Relaxed surfaces of Sc2Si2S2CaY (Pmmn)

Miller indices refer to the conventional cell with roughly a = 4.0 Å, b = 3.8 Å, c = 21.2 Å. A slab's termination, or an adsorbate's site, needn't be the most stable one. Unless it was free, the lattice is the bulk crystal's, which may come from another functional.

A (001) slab (2 Ca, 4 S, 4 Sc, 4 Si and 2 Y atoms), relaxed in r2SCAN:
16
Lattice="3.7914 0 0 0 3.9848 0 0 0 33.6342" pbc="T T F"
Ca 2.844 0.996 7.719
S 0.948 2.989 7.674
S 2.844 0.996 10.444
Y 0.948 2.989 10.597
Sc 2.844 0.996 13.04
Si 0.948 2.989 13.521
Si 2.844 2.989 15.15
Sc 0.948 0.996 15.72
Sc 2.844 2.989 17.914
Si 0.948 0.996 18.484
Si 2.844 0.996 20.113
Sc 0.948 2.989 20.594
Y 2.844 0.996 23.037
S 0.948 2.989 23.19
Ca 0.948 2.989 25.915
S 2.844 0.996 25.96

A (001) slab with Ca2S2 beyond the crystal's formula (4 Ca, 6 S, 4 Sc, 4 Si and 2 Y atoms), relaxed in r2SCAN:
20
Lattice="3.7914 0 0 0 3.9848 0 0 0 39.3893" pbc="T T F"
S 2.844 0.996 7.644
Ca 0.948 2.989 7.766
Ca 2.844 0.996 10.521
S 0.948 2.989 10.6
S 2.844 0.996 13.312
Y 0.948 2.989 13.486
Sc 2.844 0.996 15.914
Si 0.948 2.989 16.4
Si 2.844 2.989 18.029
Sc 0.948 0.996 18.598
Sc 2.844 2.989 20.791
Si 0.948 0.996 21.361
Si 2.844 0.996 22.989
Sc 0.948 2.989 23.475
Y 2.844 0.996 25.903
S 0.948 2.989 26.077
S 2.844 0.996 28.789
Ca 0.948 2.989 28.868
Ca 2.844 0.996 31.623
S 0.948 2.989 31.745

A (001) slab with S2Sc4Si4Y2 beyond the crystal's formula (2 Ca, 6 S, 8 Sc, 8 Si and 4 Y atoms), relaxed in r2SCAN:
28
Lattice="3.7914 0 0 0 3.9848 0 0 0 49.2118" pbc="T T F"
S 2.844 0.996 7.526
Y 0.948 2.989 7.945
Sc 2.844 0.996 10.218
Si 0.948 2.989 10.749
Si 2.844 2.989 12.367
Sc 0.948 0.996 12.932
Sc 2.844 2.989 15.127
Si 0.948 0.996 15.694
Si 2.844 0.996 17.322
Sc 0.948 2.989 17.811
Y 2.844 0.996 20.235
S 0.948 2.989 20.412
S 2.844 0.996 23.131
Ca 0.948 2.989 23.199
Ca 2.844 0.996 26.013
S 0.948 2.989 26.081
S 2.844 0.996 28.799
Y 0.948 2.989 28.977
Sc 2.844 0.996 31.401
Si 0.948 2.989 31.89
Si 2.844 2.989 33.517
Sc 0.948 0.996 34.085
Sc 2.844 2.989 36.28
Si 0.948 0.996 36.845
Si 2.844 0.996 38.462
Sc 0.948 2.989 38.994
Y 2.844 0.996 41.267
S 0.948 2.989 41.686

A (001) slab with Ca2S4Y2 beyond the crystal's formula (4 Ca, 8 S, 4 Sc, 4 Si and 4 Y atoms), relaxed in r2SCAN:
24
Lattice="3.7914 0 0 0 3.9848 0 0 0 45.1764" pbc="T T F"
S 0.948 2.989 7.664
Y 2.844 0.996 7.907
S 2.844 0.996 10.58
Ca 0.948 2.989 10.59
Ca 2.844 0.996 13.44
S 0.948 2.989 13.473
S 2.844 0.996 16.209
Y 0.948 2.989 16.38
Sc 2.844 0.996 18.81
Si 0.948 2.989 19.295
Si 2.844 2.989 20.924
Sc 0.948 0.996 21.491
Sc 2.844 2.989 23.685
Si 0.948 0.996 24.253
Si 2.844 0.996 25.882
Sc 0.948 2.989 26.366
Y 2.844 0.996 28.797
S 0.948 2.989 28.967
S 2.844 0.996 31.703
Ca 0.948 2.989 31.737
Ca 2.844 0.996 34.587
S 0.948 2.989 34.597
Y 0.948 2.989 37.269
S 2.844 0.996 37.513
